Relaxed structures: amorphous Al36Y35Sc29 oxide

A learned potential made each cell by melting and quenching, and set its density. DFT then relaxed only the atoms.

A cell of the glass (Al12O48Sc9Y11), relaxed in r2SCAN:
80
Lattice="10.0274 0 0 0 10.0274 0 0 0 10.0274" pbc="T T T"
Al 4.181 5.16 0.116
Al 0.246 8.501 0.08
O 2.484 5.401 0.404
O 2.007 8.396 0.354
O 5.761 1.532 0.55
O 4.706 9.233 0.577
Sc 6.434 3.428 0.721
O 8.162 4.552 0.81
O 8.972 1.963 1.129
Y 5.805 7.45 1.201
Y 1.294 1.795 1.269
O 5.289 5.137 1.491
O 9.994 8.67 1.809
Al 1.988 4.947 1.994
O 7.281 9.67 1.977
O 2.615 3.321 2.253
Al 8.574 5.319 2.343
O 7.754 6.867 2.254
Y 5.024 0.575 2.438
O 0.302 5.063 2.441
O 2.674 0.386 2.487
O 6.336 2.815 2.643
Al 8.441 8.451 2.551
Y 2.205 8.286 2.772
Y 8.176 1.755 3.161
O 2.888 5.864 3.233
O 4.614 8.362 3.178
Y 4.545 3.985 3.343
O 0.257 2.166 3.621
O 8.256 4.587 3.98
O 4.329 1.988 4.207
O 8.7 8.574 4.237
Sc 0.263 4.184 4.349
Y 2.185 1.342 4.532
O 6.866 0.651 4.719
O 1.623 8.995 4.727
Al 4.678 8.328 4.924
O 0.847 6.012 5.09
O 4.92 5.031 5.244
O 1.893 3.526 5.386
Sc 2.762 5.614 5.401
Al 7.586 9.233 5.41
Sc 7.061 5.509 5.641
O 4.054 9.863 5.61
Sc 0.002 7.747 5.65
O 6.264 8.051 5.654
Sc 5.364 1.422 5.898
O 3.536 7.429 5.936
O 6.803 3.39 6.407
O 8.562 6.529 6.435
Al 2.56 9.071 6.473
O 8.766 9.375 6.665
O 1.677 0.707 6.779
O 9.545 2.004 7.128
O 4.086 2.474 7.129
O 1.127 8.219 7.225
Sc 4.913 4.385 7.263
Al 0.018 0.265 7.428
Al 8.157 3.022 7.474
O 2.915 5.022 7.453
O 6.331 5.852 7.543
Y 1.757 2.89 7.608
O 5.956 0.41 7.886
Y 5.512 8.052 7.9
O 3.429 8.856 8.123
O 8.977 4.411 8.232
Sc 8.331 6.321 8.415
Y 2.153 6.79 8.639
Sc 4.678 1.656 8.906
O 7.619 2.518 9.083
O 9.787 9.942 9.202
O 4.872 3.768 9.31
O 4.5 6.712 9.428
O 9.997 6.955 9.365
O 7.144 7.99 9.412
O 2.858 1.159 9.63
O 0.83 3.124 9.635
Y 7.523 0.327 9.757
Al 9.124 3.364 9.846
Al 3.215 9.463 9.751

A cell of the glass (Al11O48Sc10Y11), relaxed in r2SCAN:
80
Lattice="10.04 0 0 0 10.04 0 0 0 10.04" pbc="T T T"
O 6.526 6.468 0.128
Y 0.052 2.745 0.369
Sc 0.614 6.579 0.492
O 4.086 5.706 0.769
Al 2.862 4.402 0.931
Al 5.764 5.049 1.003
O 9.064 10.028 1.121
O 4.019 3.183 1.435
O 6.548 8.929 1.537
Sc 1.14 9.876 1.465
O 7.068 1.89 1.622
O 1.351 4.955 1.575
O 1.843 7.893 1.584
O 3.43 0.199 1.743
O 1.494 1.835 1.906
Al 7.571 0.225 2.008
Y 4.157 8.227 2.07
O 9.473 6.616 2.233
O 6.709 4.97 2.446
O 9.525 3.401 2.55
Al 0.086 5.054 2.939
Y 3.693 1.995 3.211
Sc 7.589 6.797 3.287
Y 7.485 3.198 3.443
O 0.553 9.811 3.383
O 5.667 7.281 3.468
Sc 1.183 7.644 3.604
O 7.556 0.384 3.739
Sc 0.595 2.008 3.757
O 1.244 5.699 4.137
O 3.08 8.058 4.084
O 2.109 3.174 4.232
O 8.625 5.178 4.293
O 5.546 2.67 4.431
O 4.17 0.376 4.746
O 8.229 8.036 4.861
Sc 9.316 9.768 4.943
O 8.961 2.044 5.024
Sc 6.083 0.659 5.065
O 3.836 5.151 5.232
Al 2.156 4.605 5.286
Y 4.698 7.111 5.347
O 0.852 8.376 5.517
O 1.33 1.02 5.607
Sc 2.6 9.489 5.615
Al 8.987 5.272 5.989
O 6.086 8.813 6.229
Y 5.031 3.68 6.397
O 0.68 5.138 6.536
Al 7.746 8.338 6.733
O 6.31 1.625 6.818
O 7.905 4.085 6.773
O 2.678 3.579 6.879
O 8.821 9.853 6.941
Al 1.853 1.966 6.993
Sc 8.472 2.131 7.004
O 8.592 6.721 7.032
O 3.28 8.033 7.026
O 5.527 5.684 7.338
Y 0.881 7.312 7.369
O 3.119 0.911 7.659
O 0.396 2.678 7.74
Y 5.077 9.927 7.888
Al 1.202 4.328 8.19
Y 7.617 5.354 8.604
O 7.299 8.72 8.614
Y 4.063 6.597 8.681
O 1.975 5.964 8.769
O 8.236 1.827 9.14
Sc 9.2 9.857 9.131
O 0.059 8.028 9.226
O 9.705 4.826 9.304
O 5.322 1.275 9.494
O 1.001 0.698 9.623
O 2.138 3.478 9.586
O 4.707 8.438 9.625
O 6.355 3.919 9.78
Y 3.206 1.528 10.001
Al 6.69 2.207 9.976
Al 6.431 8.198 10.024

A cell of the glass (Al12O48Sc9Y11), relaxed in r2SCAN:
80
Lattice="10.0274 0 0 0 10.0274 0 0 0 10.0274" pbc="T T T"
Al 0.772 0.804 0.238
Y 3.378 2.431 0.295
Y 7.809 2.5 0.324
O 7.371 0.025 0.389
O 0.64 5.845 0.395
O 5.558 2.258 0.475
O 8.294 7.243 0.548
O 0.302 9.137 0.485
O 5.515 6.718 0.73
Al 1.041 7.517 0.797
O 7.025 4.495 1.192
O 2.767 7.487 1.315
O 1.558 1.605 1.583
O 4.332 4.471 1.61
Sc 4.725 8.404 1.581
Sc 9.061 5.719 1.935
Al 5.688 3.14 2.089
Al 5.793 5.664 2.22
Y 8.377 8.815 2.193
O 0.253 7.343 2.501
O 6.911 1.885 2.626
O 4.168 2.206 2.79
O 6.308 8.947 2.903
O 3.724 9.541 2.971
O 7.341 6.435 3.092
O 4.736 6.855 3.253
Sc 2.4 1.134 3.383
O 8.983 4.151 3.371
Y 2.396 7.447 3.505
O 9.446 0.143 3.596
Sc 5.378 0.639 3.635
O 5.917 4.259 3.57
Sc 3.607 3.988 3.873
O 2.21 5.373 3.949
Y 8.437 2.062 4.156
Al 6.203 7.541 4.199
Al 7.525 5.013 4.53
O 1.944 2.727 4.555
O 1.821 9.548 4.641
O 3.954 1.042 5.237
O 6.679 1.038 5.243
Y 0.672 4.572 5.246
O 8.979 5.889 5.232
O 7.758 8.383 5.189
Al 0.118 9.728 5.179
O 5.23 8.757 5.333
O 6.289 6.133 5.441
Al 3.508 9.314 5.554
O 7.781 3.527 5.773
O 3.039 7.461 5.812
O 4.101 4.068 5.87
Al 6.688 9.495 6.034
O 9.561 1.077 6.102
Al 8.708 7.259 6.201
Sc 4.544 5.989 6.337
O 0.157 8.34 6.36
Y 5.749 2.671 6.505
Y 2.499 1.938 6.834
Al 1.693 7.598 7.039
O 0.731 3.307 7.142
O 1.171 5.917 7.071
O 2.746 9.595 7.109
Sc 8.933 2.481 7.472
O 6.787 9.555 7.736
O 8.198 7.092 7.842
O 4.355 1.835 8.042
O 7.046 2.212 8.242
O 5.032 5.743 8.213
Sc 0.682 4.766 8.66
O 2.092 7.793 8.817
Al 2.915 9.389 8.832
O 8.77 4.138 8.991
Y 8.561 8.953 8.979
Sc 5.817 0.681 9.104
O 2.107 0.893 9.154
O 9.471 1.393 9.295
O 2.505 4.053 9.275
Y 7.097 5.836 9.257
O 4.347 9.441 9.828
Y 3.579 5.853 9.932

A cell of the glass (Al11O48Sc9Y12), relaxed in r2SCAN:
80
Lattice="10.065 0 0 0 10.065 0 0 0 10.065" pbc="T T T"
O 7.2 6.723 -0.001
Y 9.964 6.92 0.13
Sc 3.567 8.42 0.071
O 9.013 4.725 0.481
Al 7.291 5.016 0.452
O 4.038 6.525 0.727
O 1.889 9.995 0.978
O 4.206 1.326 1.066
O 7.524 1.532 1.066
O 1.188 5.581 1.243
O 3.695 3.895 1.411
O 5.365 8.922 1.384
O 0.074 2.618 1.54
Sc 5.668 2.789 1.508
O 6.368 4.723 1.92
Sc 5.849 7.017 1.867
Al 0.058 4.382 1.968
Y 2.256 2.187 2.071
O 0.021 8.054 2.101
Al 1.377 9.164 2.438
Sc 8.836 1.396 2.728
Y 2.953 5.696 2.652
Sc 4.586 0.067 2.854
O 7.563 6.876 2.902
O 2.917 8.422 2.992
O 7.953 9.696 3.024
Al 8.711 8.122 3.246
O 5.563 1.919 3.332
O 0.642 0.446 3.365
O 1.562 4.031 3.354
O 9.152 4.602 3.479
O 4.909 6.475 3.566
O 3.192 1.314 3.853
Y 6.899 4.994 4.053
O 8.152 2.177 4.471
O 5.207 9.157 4.486
Al 3.936 7.798 4.649
Al 0.418 4.391 4.67
Al 4.488 2.172 4.914
O 2.777 6.335 4.988
O 8.952 8.111 4.995
Y 7.198 0.038 5.075
Y 1.508 0.563 5.437
O 5.051 3.874 5.351
O 0.473 2.995 5.811
O 0.278 5.757 5.764
O 2.846 8.892 5.768
O 5.62 1.33 6.048
O 7.395 5.824 6.022
Al 8.898 6.683 6.012
Al 8.928 2.289 6.068
O 9.075 0.572 6.268
O 3.051 2.033 6.257
Sc 4.086 5.422 6.254
O 4.785 7.289 6.355
Y 1.628 7.27 6.894
Y 4.668 9.57 7.014
O 7.145 9.069 7.223
O 0.775 9.309 7.239
Al 8.997 9.234 7.442
O 8.127 2.917 7.474
Sc 1.981 3.11 7.505
Y 5.957 3.039 7.591
O 2.5 5.149 7.71
O 9.162 7.334 7.674
Y 6.502 6.932 7.835
O 5.149 5.152 8.065
O 3.161 0.069 8.692
O 0.816 2.011 8.712
O 5.671 1.109 8.771
O 3.632 2.967 8.824
O 5.123 8.382 8.877
Sc 1.131 10.05 9.091
O 9.029 9.787 9.216
O 1.722 7.773 9.274
Al 4.054 1.383 9.398
Sc 3.708 4.917 9.516
Y 8.848 2.541 9.603
O 6.665 3.611 9.693
Y 6.824 9.712 9.885

A cell of the glass (Al12O48Sc9Y11), relaxed in r2SCAN:
80
Lattice="10.0274 0 0 0 10.0274 0 0 0 10.0274" pbc="T T T"
Y 5.048 6.533 0.035
O 6.335 4.77 0.442
O 5.144 2.289 0.632
O 0.086 2.04 0.914
Sc 3.224 2.1 1.072
O 2.432 4.144 1.199
Y 5.825 9.836 1.18
Y 2.08 8.266 1.448
O 3.314 0.186 1.592
O 6.558 7.674 1.627
O 8.684 4.556 1.771
Al 9.159 0.924 1.992
O 3.797 6.861 1.98
O 9.821 9.265 2.14
Y 8.617 6.929 2.294
O 7.441 1.223 2.367
Y 6.55 3.653 2.429
Al 2.881 5.39 2.494
Y 0.473 3.649 2.642
O 1.21 6.329 2.556
O 4.571 4.648 2.94
O 3.297 2.07 3.163
Sc 5.333 7.061 3.33
O 5.233 9.347 3.313
Al 3.625 0.312 3.442
O 9.959 1.572 3.524
O 7 5.799 3.54
O 2.315 9.131 3.757
O 2.256 4.414 3.926
Al 3.896 3.444 4.094
Sc 0.34 9.497 4.155
O 9.324 7.576 4.309
O 5.731 2.69 4.369
O 9.462 4.304 4.656
Y 6.504 0.47 4.879
O 3.91 6.87 4.922
Y 0.963 6.034 4.99
O 4.106 0.444 5.255
Sc 7.726 5.601 5.405
O 8.815 9.892 5.463
Y 9.561 2.244 5.651
Sc 3.141 8.667 5.687
O 7.001 7.63 5.791
O 3.974 3.565 5.884
Al 8.784 8.102 6.037
O 1.359 1.18 6.082
O 1.122 8.298 6.082
O 7.447 2.205 6.19
Al 5.88 3.179 6.165
O 6.179 4.896 6.41
Sc 4.001 5.565 6.595
O 9.249 6.314 6.559
O 2.045 5.582 6.904
Y 3.32 1.729 7.017
O 6.29 9.842 7.056
Al 6.02 8.124 7.215
O 4.293 7.554 7.405
Sc 0.763 9.821 7.532
O 2.909 9.708 7.557
O 5.42 2.372 7.782
O 9.1 8.561 7.812
Sc 7.416 1.255 8.125
O 9.647 1.553 8.075
Y 0.583 6.652 8.322
O 6.655 7.34 8.644
Al 3.184 8.378 8.68
O 4.251 4.572 8.855
O 2.263 2.593 9.086
O 7.502 3.075 9.095
O 0.367 4.391 9.184
Al 8.049 8.232 9.228
O 1.45 8.642 9.23
Al 0.443 2.57 9.281
Al 5.665 3.417 9.303
Al 2.499 4.55 9.443
O 2.565 6.406 9.517
O 7.545 9.851 9.729
Sc 8.327 4.759 9.876
O 4.346 8.625 9.924
O 8.944 6.854 9.997

A cell of the glass (Al11O48Sc10Y11), relaxed in r2SCAN:
80
Lattice="10.04 0 0 0 10.04 0 0 0 10.04" pbc="T T T"
Y 5.19 6.969 0.007
O 5.395 1.248 0.293
O 7.515 7.34 0.634
O 0.009 6.084 0.761
Al 4.045 0.12 1.018
Sc 7.351 1.279 1.025
O 1.533 3.189 0.966
O 3.114 6.413 1.021
O 8.571 2.875 1.066
Y 7.932 5.125 1.06
O 8.165 9.563 1.389
Sc 3.635 3.062 1.612
O 5.614 3.619 1.61
O 2.139 9.051 1.694
Sc 1.638 5.254 1.799
Y 0.138 8.203 1.751
Al 0.096 2.71 1.914
O 5.004 9.084 2.116
O 5.493 6.533 2.197
O 3.628 1.244 2.497
O 0.25 1.148 2.714
Sc 3.614 7.565 2.658
Y 7.003 8.1 2.744
O 0.089 4.136 2.931
O 3.147 4.373 3.067
O 7.706 5.372 3.223
Sc 2.003 0.347 3.441
O 1.554 6.596 3.369
Y 5.506 4.846 3.627
O 9.127 8.311 3.554
O 6.865 0.13 3.699
Sc 4.985 0.425 4.051
Al 8.844 4.319 4.127
O 3.404 9.136 4.241
Y 8.873 0.578 4.365
O 4.149 6.509 4.415
O 8.2 2.719 4.496
Al 2.608 5.568 4.57
O 2.183 1.595 5.032
O 4.997 2.29 4.951
Y 10.009 7.37 5.302
O 0.639 9.623 5.377
O 9.533 5.091 5.56
Al 3.421 2.647 5.699
O 6.443 4.678 5.742
O 3.104 4.329 5.757
O 7.745 7.759 5.894
O 1.981 6.593 5.982
Sc 6.791 2.773 6.068
Y 3.746 7.976 6.095
O 5.391 9.576 6.228
Al 1.633 0.639 6.508
O 7.994 0.611 6.503
Al 7.054 9.151 6.704
Al 9.62 4.457 7.218
O 3.067 1.976 7.308
Y 6.881 6.142 7.259
O 8.498 3.126 7.434
O 2.646 9.452 7.365
O 4.703 6.617 7.687
O 0.539 1.227 7.82
O 5.826 2.374 7.801
Y 2.87 5.308 7.778
Al 8.825 1.436 7.859
O 1.055 4.116 8.068
O 9.056 5.951 8.054
Y 4.608 0.585 8.177
O 6.931 8.495 8.36
O 1.776 7.007 8.684
Sc 1.907 2.482 8.988
Al 0.129 6.73 9.142
O 8.085 0.704 9.26
O 6.479 5.137 9.338
Sc 2.138 8.931 9.273
Sc 5.563 3.373 9.487
O 3.631 3.746 9.475
O 9.838 8.466 9.512
O 4.134 8.876 9.66
Al 8.064 8.898 9.706
O 2.806 0.888 9.86
